Relaxed structures: Al0.75Ga0.25N/Al0.25Ga0.75N on Al0.9375Ga0.0625N(10−10)

Each layer is strained to the substrate's lattice, and an alloy is one quasirandom cell.

Bulk Al0.75Ga0.25N, strained in its (10-10) plane (12 Al, 4 Ga and 16 N atoms), relaxed in r2SCAN+rVV10:
32
Lattice="9.966 0 0 0 6.214 0 0 -3.107 5.4269" pbc="T T T"
N 0.688 1.556 0.902
Al 3.719 1.554 0.901
N 5.618 1.553 0.895
Ga 8.707 1.556 0.904
N 0.7 4.657 0.905
Al 3.706 4.66 0.903
N 5.595 4.662 0.936
Ga 8.722 4.657 0.913
Al 1.24 0.002 1.813
N 3.119 0.003 1.774
Al 6.199 0.001 1.805
Al 1.252 3.105 1.816
N 3.141 3.104 1.815
Al 6.185 3.107 1.813
N 8.082 -0.001 1.851
N 8.069 3.106 1.855
N 0.645 -0.003 3.611
Ga 3.714 -0.002 3.616
N 5.65 -0.033 3.596
Al 8.713 -0.007 3.615
N 0.641 3.11 3.607
Al 3.71 3.109 3.617
N 5.592 3.142 3.598
Al 8.716 3.112 3.613
Al 1.228 -1.556 4.521
N 3.109 -1.588 4.547
Al 6.211 -1.559 4.524
N 8.103 -1.557 4.488
Al 1.225 1.556 4.518
N 3.112 1.588 4.543
Ga 6.216 1.561 4.526
N 8.162 1.555 4.491

Bulk Al0.25Ga0.75N, strained in its (10-10) plane (4 Al, 12 Ga and 16 N atoms), relaxed in r2SCAN+rVV10:
32
Lattice="9.966 0 0 0 6.214 0 0 -3.107 5.5599" pbc="T T T"
N 0.666 1.519 0.93
Ga 3.715 1.546 0.924
N 5.636 1.585 0.932
Ga 8.702 1.554 0.925
N 5.657 4.63 0.889
N 0.656 4.697 0.926
Ga 3.729 4.665 0.92
Ga 8.691 4.658 0.915
Al 1.236 -0.001 1.86
N 3.109 -0.005 1.912
Ga 6.198 -0.001 1.868
N 8.112 -0.002 1.875
Ga 1.224 3.11 1.862
N 3.138 3.109 1.871
Al 6.206 3.111 1.854
N 8.071 3.107 1.866
N 0.661 0.003 3.648
Al 3.716 0.001 3.698
N 5.582 0.035 3.709
Ga 8.704 0.006 3.701
N 0.633 3.106 3.694
Ga 3.742 3.103 3.698
N 5.67 3.075 3.666
Ga 8.678 3.099 3.698
Ga 1.234 -1.55 4.639
N 3.163 -1.525 4.629
Ga 6.197 -1.546 4.639
N 3.158 1.521 4.632
Al 6.193 1.55 4.635
Ga 1.236 1.552 4.641
N 8.118 -1.549 4.653
N 8.06 1.547 4.651

A superlattice of the two layers (32 Al, 32 Ga and 64 N atoms), relaxed in r2SCAN:
128
Lattice="9.966 0 0 0 6.214 0 0 0 21.9736" pbc="T T T"
N 0.68 1.56 0.942
Al 3.717 1.562 0.904
N 5.598 1.552 0.94
Ga 8.704 1.558 0.921
N 0.668 4.654 0.936
Al 3.727 4.651 0.894
N 5.615 4.663 0.876
Ga 8.692 4.656 0.906
Al 1.246 3.11 1.832
N 3.134 3.111 1.815
Al 6.181 3.118 1.809
Al 1.236 6.211 1.82
N 3.114 6.21 1.752
Al 6.197 6.205 1.799
N 8.059 3.108 1.865
N 8.074 6.213 1.857
N 0.633 3.111 3.618
Al 3.703 3.112 3.615
N 5.583 3.148 3.595
Al 8.708 3.114 3.618
N 0.64 6.21 3.616
Ga 3.708 6.209 3.605
N 5.642 6.174 3.591
Al 8.707 6.206 3.617
Al 1.219 1.556 4.521
N 3.107 1.586 4.535
Ga 6.207 1.559 4.518
N 8.154 1.554 4.492
N 3.101 4.627 4.543
Al 1.221 4.658 4.526
Al 6.204 4.655 4.527
N 8.095 4.658 4.493
N 0.691 1.551 6.333
Al 3.7 1.553 6.324
Ga 8.711 1.55 6.342
N 0.68 4.663 6.332
Al 3.711 4.661 6.322
N 5.609 4.66 6.324
Ga 8.698 4.663 6.336
N 5.588 1.554 6.361
Al 6.175 -0.001 7.243
Al 1.233 3.109 7.241
N 3.112 3.11 7.194
Al 6.19 3.108 7.233
Al 1.244 6.212 7.24
N 3.134 6.211 7.232
N 8.058 0 7.285
N 8.072 3.106 7.282
N 0.627 0.002 9.025
Al 3.705 0.002 9.031
N 5.585 0.034 9.034
Al 8.708 0.004 9.04
N 0.634 3.105 9.04
Ga 3.708 3.104 9.039
N 5.642 3.074 9.026
Al 8.706 3.101 9.045
Al 1.208 1.545 9.942
N 3.082 1.513 9.941
Al 6.216 1.55 9.949
N 8.102 1.55 9.916
Al 1.208 4.668 9.942
N 3.09 4.7 9.94
N 8.161 4.663 9.923
Ga 6.219 4.664 9.96
N 0.672 1.514 11.745
N 5.658 1.589 11.744
Ga 3.721 1.54 11.772
Ga 8.704 1.553 11.763
N 5.637 4.629 11.805
N 0.687 4.7 11.751
Ga 3.708 4.675 11.781
Ga 8.72 4.661 11.777
Al 1.24 0.004 12.705
Ga 6.199 0.011 12.728
N 8.117 0.001 12.723
Ga 1.229 3.103 12.696
N 3.145 3.102 12.723
Al 6.21 3.098 12.713
N 8.08 3.107 12.711
N 3.113 0.005 12.782
N 0.666 0.003 14.496
N 0.642 3.104 14.535
N 5.677 3.068 14.523
Ga 8.687 3.099 14.547
Al 3.723 0.004 14.56
N 5.589 0.041 14.568
Ga 8.711 0.008 14.553
Ga 3.748 3.102 14.551
N 3.165 1.523 15.493
Al 6.202 1.549 15.495
N 8.068 1.549 15.503
Ga 1.244 1.551 15.491
Ga 1.243 4.663 15.484
N 3.172 4.689 15.485
Ga 6.202 4.667 15.489
N 8.124 4.665 15.502
N 5.666 1.522 17.305
N 0.663 1.589 17.338
Ga 3.737 1.558 17.341
Ga 8.699 1.552 17.328
N 0.675 4.626 17.339
Ga 3.722 4.655 17.343
N 5.644 4.693 17.344
Ga 8.71 4.662 17.335
Ga 1.23 0.003 18.277
N 3.145 0.003 18.296
Al 6.215 0.003 18.267
N 8.082 0 18.28
Al 1.244 3.105 18.27
N 3.116 3.103 18.329
Ga 6.205 3.106 18.281
N 8.12 3.107 18.286
N 0.673 3.109 20.06
Al 3.723 3.108 20.115
N 5.589 3.14 20.119
Ga 8.713 3.113 20.114
N 0.647 6.212 20.118
Ga 3.748 6.212 20.127
N 5.677 6.182 20.072
Ga 8.686 6.208 20.115
Al 6.187 4.658 21.042
Ga 1.255 1.561 21.058
N 3.191 1.59 21.073
Ga 6.194 1.558 21.056
N 8.119 1.56 21.065
N 3.185 4.622 21.072
Ga 1.257 4.652 21.058
N 8.059 4.653 21.06
